Relaxed point defects in Ti4C3N (R-3m)

Each is one defect in a periodic cell, named by the atoms that it adds and removes. Nearby atoms may have rearranged, and its site needn't be the most stable one. Unless it was free, the lattice is the bulk crystal's, which may come from another functional.

One interstitial H atom (C21HN7Ti28), relaxed in r2SCAN with the lattice free:
57
Lattice="-7.6172 -2.6487 -0.0037 6.0862 -5.2757 0.0055 -18.2653 3.4993 9.9475" pbc="T T T"
C 6.053 -5.261 0.012
Ti -4.565 -6.179 1.228
Ti -1.518 -6.155 1.239
Ti -3.041 -3.532 1.227
Ti 0.003 -3.529 1.233
Ti -4.562 -0.893 1.227
Ti -1.529 -0.901 1.239
Ti -6.054 -3.556 1.304
C -7.61 -4.418 2.523
C -4.566 -4.416 2.529
C -1.519 -4.411 2.522
C -12.177 -1.782 2.515
C -9.131 -1.78 2.512
C -6.084 -1.775 2.522
C -3.04 -1.773 2.52
Ti -9.136 -5.301 3.704
Ti -6.091 -5.306 3.718
Ti -10.658 -2.656 3.699
Ti -7.612 -2.658 3.711
Ti -4.555 -2.648 3.717
Ti -9.129 -0.017 3.705
Ti -6.084 -0.017 3.702
N -12.181 -3.542 4.964
N -9.137 -3.537 4.971
N -6.09 -3.537 4.975
N -13.699 -0.899 4.964
N -10.654 -0.902 4.962
N -7.609 -0.896 4.97
N -9.128 1.744 4.966
Ti -13.717 -4.426 6.222
Ti -10.655 -4.419 6.226
Ti -15.224 -1.782 6.224
Ti -12.177 -1.783 6.229
Ti -9.135 -1.781 6.228
Ti -13.7 0.857 6.232
Ti -10.652 0.872 6.22
C -16.746 -2.656 7.412
C -13.706 -2.669 7.414
C -10.657 -2.657 7.416
C -7.616 -2.658 7.419
C -18.275 -0.028 7.407
C -15.222 -0.022 7.415
C -12.175 -0.017 7.415
Ti -18.234 -3.48 8.664
Ti -15.229 -3.545 8.708
Ti -19.8 -0.912 8.702
Ti -16.738 -0.898 8.709
Ti -13.71 -0.896 8.695
Ti -18.308 1.67 8.662
Ti -15.226 1.739 8.708
H -17.37 2.979 9.573
C -21.311 -1.794 9.941
C -18.265 -1.784 9.939
C -15.217 -1.785 9.942
C -19.793 0.845 9.939
C -22.831 0.852 9.943
C -16.744 0.85 9.946
